Cr3Bi2 (R-3m)

This crystal was derived from Ti3Bi2 (R-3m; itself a constructed crystal) by replacing Ti by Cr.

r2SCAN: meta-GGA DFT (our DFT code), gave the structure
HSE06: hybrid DFT (our DFT code), relaxed for itself
PBEsol: plane-wave DFT (our DFT code), relaxed for itself
PET-OMat-S: machine-learned potential, relaxed for itself

Computing times, on virtual CPUs of a shared AMD EPYC server
Method | k-points | One run
r2SCAN (our DFT code) | 6×6×6 | 44 s on 1 CPU
PBEsol (our DFT code) | 6×6×6 | 34 s on 1 CPU
r2SCAN+rVV10 (our DFT code) | 6×6×6 | 36 s on 1 CPU
OFR2 (VASP) | 6×6×6 | not given
HSE06 (our DFT code) | 6×6×6 | 40 s on 8 CPUs
PET-OMat-S | n/a | under 1 s on 1 CPU
PBEsol+DMFT (w2dynamics) | 6×6×6 | not given
One run is the wall time to compute the 10-atom cell from scratch, at fixed geometry with those k-points, plus any analysis of its bands, orbitals and charges, which differs between methods. DMFT's k-points and times are for primitive cells, which can have fewer atoms, and one run covers its bands and all the iterations of its loop.

The properties listed below are for a state with no moment on Cr. HSE06 tends to make a metal's bands too wide and its moments too large, so a GGA is often nearer to measurement. The density of states is a broadened average over interpolated bands, and can be 20% or more from the value at the Fermi level itself.

The crystal is trigonal (R-3m). Its primitive cell in extended XYZ format, in Å:
10
Lattice="2.923 5.0627 0 -2.923 5.0627 0 0 -3.3751 6.2451" pbc="T T T"
Cr -1.303 4.127 3.916
Cr 1.303 2.623 2.329
Cr 0 1.871 3.916
Cr 0 4.88 2.329
Cr 1.303 4.127 3.916
Cr -1.303 2.623 2.329
Bi 0 0 1.795
Bi 0 6.75 4.45
Bi 0 0 6.173
Bi 0 6.75 0.072

Formation energy (eV/atom): r2SCAN gives 0.634, HSE06 gives 1.078, PBEsol gives 0.411, PET-OMat-S gives 0.465
Volume per atom (Å³): r2SCAN gives 18.48, HSE06 gives 18.10, PBEsol gives 17.89, PET-OMat-S gives 18.76
Bulk modulus (GPa): PBEsol gives 84, PET-OMat-S gives 68
Density of states at E_F (states/eV per atom): r2SCAN gives 0.65, HSE06 gives 0.53, PBEsol gives 0.67
Shear modulus (GPa): PBEsol gives 38, PET-OMat-S gives 28
Debye temperature from elasticity (K): PBEsol gives 241, PET-OMat-S gives 209

It has no band gap in r2SCAN, and the states at the Fermi level are mainly Cr d. It has none in HSE06 either. Dynamical mean-field theory (PBEsol+DMFT in w2dynamics; U = 4.5 eV and J = 0.7 eV on Cr d) describes the paramagnet at 600 K. Such results depend on U and J. The paramagnet is a Fermi liquid. It has a mass enhancement of 1.3 and no large unscreened d moment.

At 0 K, r2SCAN finds no imaginary vibration at the zone centre. In r2SCAN it is unstable against its elements.